Relaxed structures: I4/mmm In(110) on R-3m B6O(01-12)

5 cells of In(110) on 2 of B6O(01-12), with [1-1-3] along [2-201]; the film is strained by +2.0% and −2.1% in the plane and +0.4% along its normal. The learned potential PET-MAD placed the film on the substrate, for up to three pairs of terminations. DFT then relaxed up to 6 Å on each side of the interface, with the rest of the substrate held and the rest of the film rigid, and the same atoms of each slab alone.

The interface (B120In25O20), relaxed in r2SCAN+rVV10:
165
Lattice="5.1304 5.3727 0 -5.1304 5.3727 0 0 0 43.2" pbc="T T F"
B 0.871 2.69 7.159
B 0.871 8.063 7.159
B -2.884 3.498 7.425
B 2.247 3.498 7.425
B -2.883 7.252 7.42
B 2.248 7.252 7.42
O -5.011 5.375 7.731
O 0.12 5.375 7.731
B 0.741 1.202 8.085
B 0.742 4.173 8.085
B 0.741 6.574 8.085
B 0.742 9.546 8.085
B -1.82 2.689 8.52
B -1.82 8.062 8.52
B -0.175 2.688 8.552
B -0.175 8.061 8.552
B -2.814 4.124 9.024
B 2.316 4.124 9.024
B -2.81 6.624 9.021
B 2.32 6.624 9.021
O -2.192 5.373 9.476
O 2.939 5.373 9.476
B 0.782 1.81 9.786
B 0.782 3.564 9.788
B 0.782 7.183 9.786
B 0.782 8.937 9.788
B 2.293 2.687 10.036
B 2.293 8.06 10.036
B -1.467 5.373 10.768
B 3.664 5.373 10.768
B 0.052 0.896 10.998
B 0.05 4.478 11
B 0.052 6.269 10.998
B 0.05 9.851 11
O -2.131 2.687 11.351
O -2.131 8.059 11.351
B -1.494 3.961 11.791
B 3.636 3.961 11.791
B -1.494 6.784 11.791
B 3.636 6.784 11.791
B -4.153 5.373 12.229
B 0.977 5.373 12.229
B -2.465 5.373 12.261
B 2.665 5.373 12.261
B 0.006 1.412 12.699
B 0.006 3.961 12.699
B 0.006 6.784 12.699
B 0.006 9.334 12.699
O 0.632 2.686 13.148
O 0.632 8.059 13.148
B -1.533 4.483 13.489
B 3.597 4.483 13.489
B -1.533 6.263 13.489
B 3.597 6.263 13.489
B -0.016 5.373 13.739
B 5.115 5.373 13.739
B 1.341 2.686 14.457
B 1.341 8.059 14.457
B -2.272 3.576 14.707
B 2.858 3.576 14.707
B -2.272 7.169 14.707
B 2.858 7.169 14.707
O -4.437 5.373 15.048
O 0.693 5.373 15.048
B -3.811 4.098 15.497
B 1.319 4.098 15.497
B -3.811 6.647 15.497
B 1.319 6.647 15.497
B -1.34 2.686 15.935
B -1.34 8.059 15.935
B 0.348 2.686 15.968
B 0.348 8.059 15.968
B -2.311 4.098 16.405
B 2.819 4.098 16.405
B -2.311 6.647 16.405
B 2.819 6.647 16.405
O -1.685 5.373 16.854
O 3.445 5.373 16.854
B 1.28 1.796 17.195
B 1.28 3.576 17.195
B 1.28 7.169 17.195
B 1.28 8.949 17.195
B -2.333 2.686 17.445
B -2.333 8.059 17.445
B -0.976 5.373 18.164
B 4.154 5.373 18.164
B 0.541 0.89 18.413
B 0.541 4.483 18.413
B 0.541 6.263 18.413
B 0.541 9.855 18.413
O -1.624 2.686 18.755
O -1.624 8.059 18.755
B -0.998 1.412 19.203
B -0.998 3.961 19.203
B -0.998 6.784 19.203
B -0.998 9.334 19.203
B -3.657 5.373 19.641
B 1.473 5.373 19.641
B -1.969 5.373 19.674
B 3.161 5.373 19.674
B 0.502 1.412 20.111
B 0.502 3.961 20.111
B 0.502 6.784 20.111
B 0.502 9.334 20.111
O 1.137 8.059 20.544
O 1.128 2.686 20.559
B -1.036 4.481 20.906
B 4.093 4.482 20.902
B -1.036 6.262 20.901
B 4.093 6.264 20.906
B -4.651 5.374 21.149
B 0.48 5.37 21.149
B 1.833 2.684 21.868
B 1.842 8.059 21.853
B -1.776 3.574 22.134
B 3.352 3.573 22.118
B -1.778 7.169 22.116
B 3.352 7.169 22.131
O -3.936 5.376 22.45
O 1.193 5.366 22.452
B -3.314 4.102 22.89
B 1.83 4.093 22.899
B -3.3 6.645 22.898
B 1.812 6.643 22.889
B -0.852 8.057 23.342
B 0.832 8.062 23.33
B -0.861 2.683 23.389
B 0.84 2.683 23.396
B 3.345 4.128 23.835
B -1.782 6.612 23.83
B 3.322 6.612 23.847
B -1.801 4.131 23.855
O -1.18 5.367 24.244
O 3.943 5.376 24.243
B -3.374 3.568 24.567
B 1.815 3.564 24.59
B -3.309 7.177 24.59
B 1.752 7.184 24.567
B -1.877 2.682 24.879
B -1.804 8.051 24.876
In 0.716 5.253 25.659
In -4.44 5.485 25.696
In 0.079 8.082 26.411
In -1.073 2.449 26.983
In -2.697 7.724 27.624
In -0.886 5.308 28.195
In 3.887 5.095 28.299
In 1.505 6.883 28.977
In -3.599 4.61 29.244
In 0.306 2.844 29.622
In -0.656 0.774 31.777
In -1.682 3.997 31.777
In 1.396 5.072 31.777
In -2.708 7.221 31.777
In 0.37 8.296 31.777
In 0.371 2.917 34.121
In 3.449 3.992 34.121
In -3.733 5.066 34.121
In -0.655 6.141 34.121
In 2.423 7.216 34.121
In -0.655 0.772 36.466
In -1.681 3.996 36.466
In 1.397 5.071 36.466
In -2.707 7.22 36.466
In 0.371 8.294 36.466

The strained slab of I4/mmm In(110) alone (In25), relaxed in r2SCAN+rVV10:
25
Lattice="5.1304 5.3727 0 -5.1304 5.3727 0 0 0 22.4" pbc="T T F"
In -1.682 3.867 6.354
In 1.396 4.941 6.354
In 4.475 6.016 6.354
In -2.708 7.09 6.354
In 0.37 8.165 6.354
In 0.37 2.792 8.778
In 3.449 3.866 8.778
In -3.734 4.941 8.778
In -0.656 6.015 8.778
In 2.422 7.09 8.778
In -1.682 3.868 11.193
In 1.396 4.943 11.193
In 4.475 6.017 11.193
In -2.708 7.092 11.193
In 0.37 8.166 11.193
In 0.371 2.788 13.537
In 3.45 3.863 13.537
In -3.733 4.937 13.537
In -0.655 6.012 13.537
In 2.424 7.086 13.537
In -1.681 3.867 15.882
In 1.398 4.941 15.882
In 4.476 6.016 15.882
In -2.707 7.09 15.882
In 0.371 8.165 15.882
